Relaxed point defects in Zn2SnGeAs4 (I-4)

Each is one defect in a periodic cell, named by the atoms that it adds and removes. Nearby atoms may have rearranged, and its site needn't be the most stable one. Unless it was free, the lattice is the bulk crystal's, which may come from another functional.

Si in place of one Zn atom (As24Ge6SiSn6Zn11, charge +2), relaxed in HSE06:
48
Lattice="2.8841 -8.6522 -5.7471 2.8841 8.6522 -5.7471 8.6522 -2.8841 5.7471" pbc="T T T"
Zn 5.77 -2.906 -8.618
Si 5.764 2.88 -8.626
As 7.235 1.522 -7.267
As 4.288 4.234 -7.272
As 7.277 -4.269 -7.216
As 4.253 -1.519 -7.233
As 9.996 -1.461 -7.233
Sn 5.767 -5.826 -5.77
Zn 8.654 -2.879 -5.738
Sn 5.7 -0.004 -5.72
Zn 2.881 2.824 -5.736
As 7.284 -7.275 -4.264
As 10.105 -4.202 -4.275
As 7.212 -1.551 -4.273
As 10.015 1.503 -4.273
As 4.278 7.26 -4.259
As 4.242 -4.303 -4.233
As 13.068 -1.487 -4.233
As 4.269 1.522 -4.217
As 7.251 4.238 -4.2
Ge 5.779 -8.64 -2.932
Zn 8.679 -5.726 -2.906
Zn 2.873 -0.019 -2.877
Zn 8.611 -0.021 -2.886
Ge 5.748 -2.885 -2.816
Ge 11.542 -2.884 -2.806
Ge 5.751 2.88 -2.833
As 10.192 -7.155 -1.553
As 7.141 -4.378 -1.507
As 4.399 -1.379 -1.486
As 10.155 -1.387 -1.503
As 1.354 1.388 -1.533
As 7.13 1.392 -1.496
As 10.207 4.347 -1.486
Sn 8.661 -8.591 -0.031
Zn 11.482 -5.786 -0.009
Zn 5.758 -5.706 0.013
Sn 2.942 -2.891 0.021
Sn 8.64 -2.878 0.003
Zn 0.062 -0.008 -0.012
Zn 5.792 -0.005 0.008
Sn 8.66 2.874 -0.006
As 10.142 -4.406 1.474
As 7.166 -1.367 1.501
As 10.166 1.366 1.468
Ge 8.645 -5.772 2.812
Ge 8.671 0.001 2.839
Zn 5.784 -2.876 2.892

Si in place of one Zn atom (As24Ge6SiSn6Zn11, charge +1, atomic moments summing to 0.5 μB), relaxed in HSE06:
48
Lattice="2.8841 -8.6522 -5.7471 2.8841 8.6522 -5.7471 8.6522 -2.8841 5.7471" pbc="T T T"
Zn 5.776 -2.894 -8.621
Si 5.77 2.882 -8.54
As 7.265 1.475 -7.327
As 4.253 4.268 -7.333
As 7.27 -4.278 -7.204
As 4.25 -1.522 -7.214
As 10.081 -1.539 -7.212
Zn 2.906 2.858 -5.758
Sn 5.762 -5.839 -5.743
Zn 8.668 -2.894 -5.729
Sn 5.726 0.016 -5.742
As 7.29 -7.304 -4.259
As 7.218 -1.542 -4.282
As 10.012 1.527 -4.295
As 4.312 7.249 -4.263
As 4.222 -4.321 -4.215
As 10.09 -4.215 -4.233
As 13.096 -1.469 -4.193
As 4.273 1.527 -4.23
As 7.249 4.236 -4.231
Ge 5.84 -8.716 -2.879
Zn 8.661 -5.747 -2.89
Zn 2.872 -0.019 -2.896
Zn 8.63 -0.004 -2.907
Ge 11.458 2.94 -2.883
Ge 5.744 -2.885 -2.837
Ge 11.555 -2.879 -2.799
Ge 5.753 2.891 -2.845
As 10.188 -7.166 -1.541
As 7.127 -4.373 -1.508
As 4.394 -1.386 -1.497
As 10.161 -1.376 -1.507
As 1.357 1.385 -1.534
As 7.14 1.402 -1.51
As 10.136 4.439 -1.468
Sn 8.676 -8.611 -0.002
Zn 11.467 -5.79 0.016
Zn 5.723 -5.743 -0.029
Sn 2.914 -2.918 -0.016
Sn 8.645 -2.873 -0.013
Zn 0.062 0.002 0.016
Zn 5.792 0.004 -0.016
Sn 8.646 2.901 -0.003
As 10.106 -4.402 1.482
As 7.169 -1.36 1.48
As 10.165 1.377 1.46
Ge 8.672 0.003 2.836
Zn 5.781 -2.878 2.858

Si in place of one Zn atom (As24Ge6SiSn6Zn11), relaxed in HSE06:
48
Lattice="2.8841 -8.6522 -5.7471 2.8841 8.6522 -5.7471 8.6522 -2.8841 5.7471" pbc="T T T"
Zn 5.782 -2.877 -8.62
Ge 8.791 -0.157 -8.563
Si 5.788 2.892 -8.428
As 7.31 1.412 -7.4
As 4.194 4.301 -7.408
As 7.262 -4.284 -7.194
As 10.187 -1.633 -7.184
As 4.249 -1.522 -7.19
Sn 5.76 0.039 -5.767
Zn 2.928 2.89 -5.778
Zn 8.58 2.858 -5.822
Sn 5.753 5.701 -5.814
Zn 2.943 -8.629 -5.701
Sn 5.757 -5.85 -5.715
Zn 8.687 -2.911 -5.72
As 7.226 -1.534 -4.29
As 10.011 1.546 -4.311
As 7.231 4.219 -4.283
As 4.341 7.24 -4.272
As 7.29 -7.333 -4.246
As 4.205 -4.342 -4.193
As 10.077 -4.224 -4.183
As 4.279 1.531 -4.246
As 13.138 -1.441 -4.139
Zn 8.642 -5.771 -2.87
Ge 5.742 -2.887 -2.856
Zn 2.872 -0.025 -2.921
Zn 8.646 0.011 -2.925
Ge 5.752 2.9 -2.853
Ge 11.574 -2.869 -2.791
Ge 11.365 3.008 -2.808
As 10.184 -7.176 -1.524
As 7.115 -4.37 -1.506
As 4.385 -1.398 -1.508
As 10.169 -1.365 -1.51
As 1.365 1.383 -1.537
As 7.151 1.416 -1.521
As 10.041 4.562 -1.442
Sn 8.698 -8.633 0.035
Zn 11.454 -5.794 0.047
Sn 8.656 -2.874 -0.027
Zn 5.78 0.02 -0.043
Sn 8.631 2.934 0.004
As 7.182 -1.338 1.445
As 10.064 -4.408 1.501
As 10.168 1.394 1.45
Zn 5.772 -2.88 2.75
Ge 8.679 0.012 2.836

V in place of one Sn atom (As24Ge6Sn5VZn12, charge +1), relaxed in r2SCAN:
48
Lattice="2.8841 -8.6522 -5.7471 2.8841 8.6522 -5.7471 8.6522 -2.8841 5.7471" pbc="T T T"
Zn 5.784 -2.872 -8.58
Ge 8.648 -0.032 -8.609
Zn 5.746 2.85 -8.581
As 7.301 -4.276 -7.228
As 10.047 -1.49 -7.238
As 4.234 4.266 -7.237
As 4.342 -1.361 -7.113
As 7.145 1.312 -7.104
Zn 8.683 -2.86 -5.758
Zn 8.574 2.884 -5.766
Sn 5.777 -5.787 -5.745
Zn 2.93 -2.911 -5.733
V 5.756 -0.026 -5.714
As 7.151 -1.449 -4.37
As 4.404 1.448 -4.38
As 13.052 -1.534 -4.256
As 10.023 1.537 -4.287
As 7.266 4.273 -4.255
As 7.257 -7.307 -4.231
As 4.25 -4.309 -4.228
As 10.032 -4.247 -4.231
As 4.25 7.286 -4.247
Zn 8.647 -5.777 -2.876
Ge 5.739 -2.883 -2.898
Ge 11.54 -2.866 -2.861
Zn 2.898 0.002 -2.924
Zn 8.637 0.01 -2.923
Ge 5.781 2.885 -2.889
As 10.212 -7.131 -1.515
As 7.088 -4.405 -1.529
As 4.406 -1.36 -1.51
As 10.133 -1.39 -1.511
As 1.39 1.37 -1.525
As 7.133 1.373 -1.496
As 10.181 4.396 -1.498
Sn 8.685 -8.626 0.003
Sn 2.877 -2.868 -0.01
Sn 8.623 -2.915 -0.007
Zn 0.023 0.002 -0.008
Zn 5.77 -0.01 0.005
Zn 11.519 -0.024 -0.011
Sn 8.666 2.886 -0.005
As 10.162 -4.421 1.472
As 7.153 -1.365 1.489
As 10.181 1.369 1.521
Ge 8.645 -5.766 2.86
Zn 5.785 -2.882 2.868
Ge 8.667 -0.009 2.871

V in place of one Sn atom (As24Ge6Sn5VZn12, charge -1, atomic moments summing to 1.8 μB), relaxed in r2SCAN:
48
Lattice="2.8841 -8.6522 -5.7471 2.8841 8.6522 -5.7471 8.6522 -2.8841 5.7471" pbc="T T T"
Zn 5.771 -0.001 -11.487
Zn 5.739 -2.851 -8.567
Ge 8.632 0.021 -8.608
Zn 5.792 2.846 -8.572
As 10.022 -1.489 -7.252
As 7.293 -4.257 -7.237
As 7.214 1.388 -7.159
As 4.237 4.256 -7.242
As 4.323 -1.394 -7.147
Zn 2.943 -2.881 -5.766
Zn 8.594 2.859 -5.77
Sn 5.773 -5.767 -5.746
Zn 8.647 -2.846 -5.735
V 5.775 -0.001 -5.721
Zn 2.885 2.849 -5.732
Sn 5.764 5.768 -5.747
As 7.276 -7.302 -4.26
As 10.028 -4.232 -4.252
As 7.172 -1.477 -4.335
As 4.348 1.462 -4.338
As 10.022 1.518 -4.267
As 4.255 -4.28 -4.233
As 13.042 -1.521 -4.245
As 7.267 4.245 -4.247
As 4.258 7.28 -4.245
Zn 8.647 -5.766 -2.884
Ge 5.785 -2.885 -2.893
Zn 2.909 0.028 -2.92
Zn 8.629 -0.048 -2.93
Ge 5.732 2.873 -2.894
Ge 11.534 2.876 -2.881
Ge 11.555 -2.906 -2.849
As 10.193 -7.137 -1.504
As 7.109 -4.409 -1.496
As 4.402 -1.389 -1.514
As 10.164 -1.388 -1.513
As 1.372 1.371 -1.509
As 7.137 1.378 -1.522
As 10.175 4.381 -1.498
Sn 8.665 -8.645 0
Sn 8.655 -2.907 -0.011
Zn 5.775 -0.007 -0.023
Sn 8.643 2.877 0.004
As 10.167 -4.424 1.483
As 7.156 -1.37 1.481
As 10.174 1.369 1.506
Zn 5.769 -2.883 2.872
Ge 8.659 -0.002 2.87

V in place of one Sn atom (As24Ge6Sn5VZn12, charge -3, atomic moments summing to 3 μB), relaxed in r2SCAN:
48
Lattice="2.8841 -8.6522 -5.7471 2.8841 8.6522 -5.7471 8.6522 -2.8841 5.7471" pbc="T T T"
Zn 5.772 0.007 -11.474
Zn 5.698 -2.846 -8.547
As 10.015 -1.489 -7.262
As 7.264 -4.225 -7.232
As 7.211 1.425 -7.193
As 4.253 4.238 -7.224
As 4.305 -1.4 -7.149
Zn 2.921 -2.857 -5.781
V 5.819 -0.051 -5.755
Zn 8.594 2.834 -5.761
Sn 5.754 -5.747 -5.746
Zn 8.597 -2.796 -5.72
Zn 2.901 2.818 -5.7
Sn 5.774 5.772 -5.732
As 4.376 1.406 -4.376
As 7.279 -7.306 -4.292
As 9.979 -4.228 -4.291
As 7.21 -1.402 -4.278
As 4.262 -4.226 -4.236
As 13.037 -1.499 -4.247
As 10.027 1.51 -4.241
As 7.259 4.224 -4.234
As 4.254 7.278 -4.227
Ge 5.745 -8.597 -2.859
Zn 2.943 -5.789 -2.851
Zn 8.642 -5.773 -2.908
Ge 5.847 -2.867 -2.88
Ge 11.552 -2.937 -2.87
Zn 8.667 -0.048 -2.874
Zn 2.933 0.054 -2.931
Ge 5.678 2.85 -2.888
Ge 11.552 2.869 -2.862
Zn 8.649 5.76 -2.876
As 10.174 -7.113 -1.522
As 7.126 -4.469 -1.484
As 4.393 -1.401 -1.535
As 10.194 -1.403 -1.501
As 1.377 1.36 -1.512
As 7.147 1.376 -1.528
As 10.168 4.374 -1.481
Sn 8.662 -8.634 -0.012
Sn 8.661 -2.931 -0.032
Zn 5.779 -0.023 -0.047
Sn 8.617 2.872 0.014
As 10.17 -4.41 1.501
As 7.156 -1.39 1.466
As 10.16 1.369 1.504
Ge 8.644 -0.008 2.88

V in place of one Sn atom (As24Ge6Sn5VZn12, charge -2, atomic moments summing to 2.4 μB), loosely relaxed in r2SCAN:
48
Lattice="2.8841 -8.6522 -5.7471 2.8841 8.6522 -5.7471 8.6522 -2.8841 5.7471" pbc="T T T"
Zn 5.77 -0.001 -11.478
Zn 5.729 -2.855 -8.554
Zn 5.804 2.854 -8.562
As 10.006 -1.507 -7.25
As 7.283 -4.241 -7.222
As 4.256 -1.462 -7.155
As 7.279 1.453 -7.158
As 4.243 4.253 -7.217
Zn 2.895 -2.911 -5.758
V 5.766 0.002 -5.843
Sn 5.765 -5.756 -5.74
Zn 8.6 -2.811 -5.703
Sn 11.533 -0.014 -5.741
Zn 2.905 2.813 -5.711
As 7.136 -1.396 -4.355
As 4.379 1.401 -4.367
As 7.288 -7.302 -4.278
As 10.01 -4.226 -4.268
As 4.254 -4.267 -4.225
As 13.04 -1.523 -4.232
As 10.029 1.511 -4.249
As 7.269 4.241 -4.238
As 4.265 7.288 -4.228
Ge 5.762 -8.609 -2.852
Zn 8.652 -5.768 -2.886
Ge 5.823 -2.87 -2.909
Zn 8.618 -0.056 -2.928
Zn 2.926 0.042 -2.921
Ge 5.697 2.866 -2.907
Ge 11.544 2.87 -2.866
Ge 11.544 -2.925 -2.845
As 10.168 -7.164 -1.505
As 7.143 -4.405 -1.491
As 4.405 -1.4 -1.526
As 10.175 -1.376 -1.522
As 1.371 1.369 -1.504
As 7.136 1.387 -1.538
As 10.172 4.374 -1.486
Zn 5.758 -5.76 -0.004
Sn 2.892 -2.878 0.014
Sn 8.677 -2.9 -0.016
Zn 5.782 -0.01 -0.042
Sn 8.629 2.87 0.009
As 10.168 -4.417 1.5
As 7.157 -1.375 1.476
As 10.178 1.363 1.498
Zn 5.77 -2.885 2.874
Ge 8.66 -0.007 2.868

V in place of one Sn atom (As24Ge6Sn5VZn12, atomic moments summing to 1 μB), relaxed in r2SCAN:
48
Lattice="2.8841 -8.6522 -5.7471 2.8841 8.6522 -5.7471 8.6522 -2.8841 5.7471" pbc="T T T"
Zn 5.771 -2.863 -8.577
Ge 8.644 -0.004 -8.608
Zn 5.756 2.848 -8.586
As 7.302 -4.259 -7.226
As 10.038 -1.487 -7.243
As 7.176 1.35 -7.165
As 4.23 4.253 -7.24
As 4.355 -1.363 -7.137
Zn 8.571 2.868 -5.762
Sn 5.779 -5.777 -5.745
Zn 2.95 -2.89 -5.746
Zn 8.666 -2.838 -5.741
V 5.781 -0.001 -5.722
As 7.271 -7.307 -4.251
As 7.141 -1.461 -4.336
As 13.038 -1.529 -4.254
As 4.385 1.44 -4.344
As 10.022 1.525 -4.277
As 4.251 -4.3 -4.231
As 10.027 -4.238 -4.241
As 7.264 4.261 -4.249
As 4.26 7.281 -4.248
Zn 8.644 -5.775 -2.884
Ge 5.757 -2.895 -2.891
Zn 2.902 0.011 -2.913
Zn 8.629 -0.013 -2.923
Ge 5.751 2.886 -2.89
Ge 11.546 -2.888 -2.848
As 10.213 -7.125 -1.512
As 7.093 -4.421 -1.509
As 4.404 -1.383 -1.508
As 10.138 -1.392 -1.508
As 1.38 1.373 -1.514
As 7.134 1.382 -1.51
As 10.18 4.392 -1.501
Sn 8.679 -8.628 -0.003
Sn 2.874 -2.882 -0.009
Sn 8.633 -2.918 -0.008
Zn 0.015 0.001 0.003
Zn 5.775 -0.005 -0.013
Zn 11.528 -0.043 0.002
Sn 8.656 2.885 -0.003
As 10.166 -4.423 1.479
As 7.154 -1.367 1.483
As 10.181 1.37 1.512
Ge 8.647 -5.774 2.863
Zn 5.774 -2.88 2.87
Ge 8.665 -0.004 2.868

V in place of one Sn atom (As24Ge6Sn5VZn12, charge +1), relaxed in HSE06:
48
Lattice="2.8841 -8.6522 -5.7471 2.8841 8.6522 -5.7471 8.6522 -2.8841 5.7471" pbc="T T T"
Zn 5.793 -2.872 -8.575
Ge 8.644 -0.036 -8.603
Zn 5.738 2.857 -8.581
As 7.303 -4.293 -7.225
As 10.049 -1.479 -7.242
As 4.228 4.277 -7.24
As 4.354 -1.326 -7.106
As 7.157 1.299 -7.116
Zn 8.688 -2.862 -5.758
Zn 8.579 2.886 -5.753
Sn 5.774 -5.792 -5.744
Zn 2.934 -2.909 -5.73
V 5.767 -0.009 -5.72
As 7.116 -1.452 -4.375
As 4.42 1.441 -4.378
As 13.037 -1.527 -4.259
As 10.044 1.534 -4.285
As 7.247 4.273 -4.252
As 7.239 -7.312 -4.229
As 4.271 -4.308 -4.227
As 10.055 -4.247 -4.223
As 4.27 7.283 -4.245
Zn 8.641 -5.777 -2.874
Ge 5.733 -2.881 -2.892
Ge 11.545 -2.858 -2.861
Zn 2.893 -0.012 -2.928
Zn 8.635 0.012 -2.931
Ge 5.782 2.881 -2.889
As 10.211 -7.143 -1.516
As 7.084 -4.388 -1.526
As 4.399 -1.38 -1.506
As 10.131 -1.407 -1.515
As 1.39 1.382 -1.53
As 7.132 1.384 -1.502
As 10.184 4.375 -1.498
Sn 8.682 -8.624 -0.003
Sn 2.869 -2.876 -0.01
Sn 8.62 -2.911 -0.011
Zn 0.024 0.001 -0.009
Zn 5.77 -0.01 0.009
Zn 11.512 -0.024 -0.014
Sn 8.661 2.885 -0.005
As 10.141 -4.423 1.462
As 7.176 -1.363 1.491
As 10.165 1.378 1.523
Ge 8.647 -5.766 2.86
Zn 5.79 -2.883 2.869
Ge 8.67 -0.004 2.871

V in place of one Sn atom (As24Ge6Sn5VZn12, atomic moments summing to 1.1 μB), relaxed in HSE06:
48
Lattice="2.8841 -8.6522 -5.7471 2.8841 8.6522 -5.7471 8.6522 -2.8841 5.7471" pbc="T T T"
Zn 5.77 -2.86 -8.576
Ge 8.643 -0.002 -8.613
Zn 5.761 2.85 -8.592
As 10.034 -1.473 -7.251
As 7.301 -4.273 -7.226
As 4.349 -1.343 -7.153
As 7.181 1.334 -7.179
As 4.233 4.266 -7.245
Zn 2.948 -2.885 -5.752
Zn 8.574 2.857 -5.759
Sn 5.756 5.765 -5.753
Sn 5.774 -5.775 -5.746
Zn 8.66 -2.835 -5.74
V 5.776 0.003 -5.723
Zn 2.882 2.84 -5.744
As 7.254 -7.307 -4.255
As 7.124 -1.461 -4.324
As 13.02 -1.525 -4.257
As 4.4 1.446 -4.326
As 10.04 1.521 -4.274
As 4.271 -4.288 -4.234
As 10.044 -4.235 -4.24
As 7.247 4.255 -4.248
As 4.281 7.279 -4.247
Zn 8.64 -5.77 -2.882
Ge 5.757 -2.89 -2.885
Ge 11.547 -2.884 -2.854
Zn 2.9 0.006 -2.916
Zn 8.634 -0.02 -2.921
Ge 5.756 2.884 -2.881
As 10.205 -7.141 -1.514
As 7.089 -4.401 -1.503
As 4.4 -1.4 -1.505
As 10.145 -1.411 -1.505
As 1.379 1.385 -1.515
As 7.137 1.393 -1.512
As 10.181 4.371 -1.498
Sn 8.673 -8.629 -0.008
Sn 8.632 -2.914 -0.006
Zn 0.015 0 0.005
Zn 5.777 -0.009 -0.009
Sn 8.653 2.884 -0.001
As 10.148 -4.425 1.475
As 7.177 -1.365 1.49
As 10.167 1.372 1.51
Ge 8.648 -5.774 2.864
Zn 5.776 -2.884 2.869
Ge 8.669 -0.001 2.871

V in place of one Sn atom (As24Ge6Sn5VZn12, charge -1, atomic moments summing to 1.9 μB), relaxed in HSE06:
48
Lattice="2.8841 -8.6522 -5.7471 2.8841 8.6522 -5.7471 8.6522 -2.8841 5.7471" pbc="T T T"
Zn 5.775 -0.003 -11.48
Zn 5.735 -2.848 -8.575
Zn 5.799 2.843 -8.582
As 10.016 -1.479 -7.256
As 7.29 -4.265 -7.236
As 4.307 -1.389 -7.167
As 7.226 1.38 -7.176
As 4.243 4.269 -7.248
Zn 2.936 -2.878 -5.773
Zn 8.601 2.853 -5.772
Sn 5.768 -5.764 -5.747
Zn 8.637 -2.842 -5.727
V 5.77 -0.002 -5.725
Zn 2.899 2.847 -5.726
Sn 5.764 5.767 -5.748
As 7.26 -7.302 -4.267
As 10.042 -4.233 -4.256
As 7.159 -1.48 -4.316
As 4.365 1.472 -4.32
As 10.042 1.518 -4.264
As 7.246 4.237 -4.251
As 4.272 -4.268 -4.237
As 13.019 -1.526 -4.245
As 4.287 7.282 -4.24
Ge 5.754 -8.624 -2.86
Zn 8.643 -5.765 -2.884
Ge 5.789 -2.886 -2.889
Ge 11.551 -2.911 -2.851
Zn 2.912 0.03 -2.918
Zn 8.631 -0.049 -2.926
Ge 5.727 2.878 -2.886
Zn 8.649 5.762 -2.879
As 10.182 -7.159 -1.503
As 7.112 -4.389 -1.491
As 4.405 -1.408 -1.514
As 10.172 -1.402 -1.509
As 1.368 1.387 -1.507
As 7.134 1.396 -1.527
As 10.177 4.364 -1.495
Sn 8.658 -8.652 0
Sn 8.658 -2.899 -0.009
Zn 5.778 -0.008 -0.021
Sn 8.64 2.876 0.003
As 10.153 -4.421 1.484
As 7.174 -1.37 1.487
As 10.156 1.367 1.498
Ge 8.654 -5.775 2.868
Ge 8.659 0.001 2.872

V in place of one Sn atom (As24Ge6Sn5VZn12, charge -3, atomic moments summing to 3 μB), relaxed in HSE06:
48
Lattice="2.8841 -8.6522 -5.7471 2.8841 8.6522 -5.7471 8.6522 -2.8841 5.7471" pbc="T T T"
Zn 5.775 0.001 -11.468
Zn 5.673 -2.845 -8.578
As 7.254 -4.232 -7.253
As 9.994 -1.462 -7.275
As 4.283 -1.368 -7.228
As 7.188 1.406 -7.221
As 4.248 4.262 -7.243
Sn 5.757 -5.745 -5.751
Zn 2.941 -2.821 -5.802
Zn 8.584 2.788 -5.762
Zn 8.585 -2.8 -5.722
V 5.833 -0.107 -5.719
Zn 2.927 2.82 -5.691
As 4.394 1.431 -4.353
As 7.271 -7.294 -4.29
As 4.295 -4.201 -4.255
As 10.01 -4.226 -4.314
As 13.007 -1.501 -4.261
As 7.235 4.222 -4.256
As 7.241 -1.461 -4.195
As 10.034 1.497 -4.212
As 4.277 7.276 -4.222
Ge 5.737 -8.574 -2.872
Zn 2.953 -5.773 -2.88
Zn 8.654 -5.766 -2.903
Ge 11.536 -2.929 -2.894
Zn 2.951 0.072 -2.917
Ge 5.674 2.868 -2.893
Ge 5.851 -2.891 -2.833
Zn 8.675 -0.064 -2.831
As 10.157 -7.124 -1.498
As 4.383 -1.401 -1.524
As 10.211 -1.432 -1.475
As 1.378 1.37 -1.505
As 7.13 1.405 -1.54
As 10.169 4.369 -1.494
As 7.144 -4.492 -1.45
Sn 8.636 -8.632 -0.013
Sn 2.879 -2.871 0.003
Sn 8.667 -2.944 -0.016
Zn 5.777 -0.015 -0.041
Sn 8.627 2.867 -0.001
As 10.173 -4.406 1.525
As 7.184 -1.384 1.469
As 10.134 1.347 1.482
Zn 5.751 -2.887 2.849
Ge 8.666 -5.773 2.878
Ge 8.64 -0.004 2.899

V in place of one Sn atom (As24Ge6Sn5VZn12, charge -2, atomic moments summing to 2.5 μB), relaxed in HSE06:
48
Lattice="2.8841 -8.6522 -5.7471 2.8841 8.6522 -5.7471 8.6522 -2.8841 5.7471" pbc="T T T"
Zn 5.771 0 -11.464
Zn 5.703 -2.853 -8.569
Zn 5.828 2.85 -8.567
As 9.992 -1.492 -7.252
As 7.278 -4.257 -7.242
As 4.211 -1.479 -7.18
As 7.328 1.474 -7.179
As 4.254 4.272 -7.224
V 5.766 0.004 -5.872
Sn 5.766 -5.757 -5.748
Zn 8.578 -2.817 -5.7
Sn 11.521 -0.033 -5.731
Zn 2.93 2.818 -5.692
As 7.281 -7.302 -4.294
As 10.018 -4.225 -4.282
As 7.123 -1.431 -4.33
As 4.398 1.434 -4.331
As 4.276 -4.257 -4.239
As 13.016 -1.534 -4.215
As 10.043 1.506 -4.239
As 7.249 4.235 -4.24
As 4.29 7.295 -4.217
Ge 5.772 -8.586 -2.855
Zn 8.648 -5.766 -2.892
Ge 5.822 -2.875 -2.908
Zn 8.61 -0.081 -2.927
Zn 2.939 0.056 -2.92
Ge 5.697 2.873 -2.902
Ge 11.545 2.87 -2.864
Zn 8.646 5.763 -2.87
Ge 11.534 -2.948 -2.847
As 10.146 -7.195 -1.498
As 7.15 -4.369 -1.49
As 4.412 -1.421 -1.521
As 10.198 -1.389 -1.512
As 1.362 1.385 -1.5
As 7.136 1.409 -1.545
As 10.176 4.358 -1.483
Zn 5.783 -5.753 -0.001
Zn 11.529 -5.8 -0.015
Sn 2.89 -2.873 0.018
Sn 8.688 -2.884 -0.012
Zn 5.79 -0.008 -0.044
Sn 8.625 2.872 0.009
As 10.156 -4.414 1.507
As 7.172 -1.377 1.483
As 10.147 1.352 1.484
Ge 8.652 -0.005 2.872

Cr in place of one Sn atom (As24CrGe6Sn5Zn12, charge +2, atomic moments summing to 2 μB), relaxed in r2SCAN:
48
Lattice="2.8841 -8.6522 -5.7471 2.8841 8.6522 -5.7471 8.6522 -2.8841 5.7471" pbc="T T T"
Zn 5.747 -2.855 -8.565
Ge 8.631 0.006 -8.607
Zn 5.783 2.845 -8.575
As 7.321 -4.278 -7.231
As 10.021 -1.505 -7.238
As 4.213 4.249 -7.247
As 4.338 -1.381 -7.113
As 7.193 1.374 -7.144
Sn 5.771 -5.775 -5.771
Zn 8.591 2.865 -5.783
Zn 2.945 -2.884 -5.746
Zn 8.666 -2.847 -5.728
Cr 5.78 -0.007 -5.732
As 4.359 1.43 -4.36
As 7.157 -1.447 -4.341
As 10.006 1.515 -4.273
As 7.274 4.263 -4.25
As 7.274 -7.285 -4.218
As 4.245 -4.292 -4.219
As 10.038 -4.246 -4.224
As 13.055 -1.518 -4.233
As 4.251 7.26 -4.222
Zn 8.663 -5.767 -2.869
Ge 5.76 -2.876 -2.919
Ge 11.567 -2.894 -2.858
Zn 2.91 0.008 -2.925
Zn 8.627 -0.01 -2.92
Ge 5.758 2.862 -2.932
As 10.207 -7.127 -1.487
As 7.082 -4.401 -1.512
As 4.411 -1.379 -1.502
As 10.156 -1.372 -1.517
As 1.375 1.355 -1.51
As 7.121 1.376 -1.492
As 10.192 4.382 -1.49
Sn 8.672 -8.646 -0.019
Sn 2.868 -2.884 -0.043
Sn 8.643 -2.899 -0.047
Zn 0.014 -0.004 -0.01
Zn 5.762 0.003 -0.012
Zn 11.529 -0.034 0.011
Sn 8.66 2.881 -0.007
As 10.158 -4.403 1.487
As 7.146 -1.38 1.504
As 10.184 1.371 1.531
Ge 8.645 -5.777 2.829
Zn 5.769 -2.882 2.875
Ge 8.657 0.003 2.857

Cr in place of one Sn atom (As24CrGe6Sn5Zn12, atomic moments summing to 2 μB), relaxed in r2SCAN:
48
Lattice="2.8841 -8.6522 -5.7471 2.8841 8.6522 -5.7471 8.6522 -2.8841 5.7471" pbc="T T T"
Zn 5.773 -2.858 -8.572
Ge 8.629 -0.003 -8.596
Zn 5.756 2.843 -8.581
As 7.302 -4.27 -7.232
As 10.033 -1.49 -7.243
As 4.232 4.258 -7.247
As 4.362 -1.375 -7.12
As 7.17 1.36 -7.142
Zn 8.579 2.864 -5.772
Sn 5.76 5.768 -5.753
Sn 5.777 -5.778 -5.744
Zn 2.946 -2.882 -5.747
Zn 8.666 -2.855 -5.742
Cr 5.776 0 -5.706
As 7.157 -1.462 -4.352
As 4.356 1.446 -4.359
As 13.045 -1.528 -4.257
As 10.023 1.526 -4.28
As 7.268 4.252 -4.251
As 7.263 -7.306 -4.238
As 4.252 -4.297 -4.228
As 10.04 -4.236 -4.231
As 4.26 7.284 -4.248
Zn 8.647 -5.769 -2.881
Ge 5.763 -2.882 -2.9
Zn 2.907 0.011 -2.919
Zn 8.625 -0.014 -2.932
Ge 5.752 2.866 -2.902
Ge 11.564 -2.886 -2.843
As 10.208 -7.126 -1.508
As 7.098 -4.41 -1.512
As 4.401 -1.382 -1.511
As 10.148 -1.387 -1.516
As 1.382 1.371 -1.519
As 7.128 1.374 -1.506
As 10.177 4.388 -1.502
Sn 8.677 -8.632 -0.003
Sn 8.639 -2.91 -0.013
Zn 0.013 -0.002 -0.002
Zn 5.766 -0.011 -0.005
Zn 11.528 -0.025 -0.001
Sn 8.654 2.881 -0.003
As 10.163 -4.419 1.478
As 7.155 -1.368 1.484
As 10.18 1.374 1.518
Ge 8.645 -5.77 2.86
Zn 5.773 -2.883 2.87
Ge 8.662 -0.003 2.868

Cr in place of one Sn atom (As24CrGe6Sn5Zn12, charge -2, atomic moments summing to 3.2 μB), relaxed in r2SCAN:
48
Lattice="2.8841 -8.6522 -5.7471 2.8841 8.6522 -5.7471 8.6522 -2.8841 5.7471" pbc="T T T"
Zn 5.76 -0.004 -11.461
Zn 5.689 -2.845 -8.575
Zn 5.849 2.845 -8.565
As 7.273 -4.235 -7.256
As 10.007 -1.491 -7.263
As 4.286 -1.412 -7.175
As 7.256 1.39 -7.174
As 4.261 4.242 -7.227
Zn 2.921 -2.869 -5.8
Zn 8.619 2.85 -5.797
Sn 5.769 -5.745 -5.75
Zn 8.581 -2.796 -5.734
Cr 5.755 0.009 -5.739
Sn 11.539 -0.009 -5.748
Zn 2.936 2.8 -5.711
Sn 5.773 5.763 -5.724
As 7.297 -7.292 -4.295
As 9.994 -4.214 -4.291
As 7.171 -1.392 -4.301
As 4.35 1.395 -4.284
As 10.028 1.517 -4.26
As 4.26 -4.24 -4.244
As 13.038 -1.515 -4.225
As 7.271 4.212 -4.247
As 4.267 7.283 -4.231
Ge 5.761 -8.596 -2.875
Zn 8.646 -5.756 -2.896
Ge 5.813 -2.852 -2.904
Ge 11.549 -2.94 -2.863
Zn 8.657 -0.053 -2.902
Zn 2.888 0.034 -2.881
Ge 5.707 2.857 -2.889
Ge 11.548 2.861 -2.866
Zn 8.644 5.751 -2.874
As 10.17 -7.147 -1.511
As 7.126 -4.396 -1.498
As 4.399 -1.401 -1.506
As 10.199 -1.396 -1.508
As 1.345 1.38 -1.485
As 7.149 1.384 -1.53
As 10.178 4.371 -1.487
Sn 8.676 -2.906 -0.013
Zn 5.788 -0.008 -0.043
Sn 8.631 2.875 0.007
As 10.174 -4.427 1.499
As 7.149 -1.383 1.476
As 10.172 1.343 1.482
Ge 8.647 -0.007 2.865
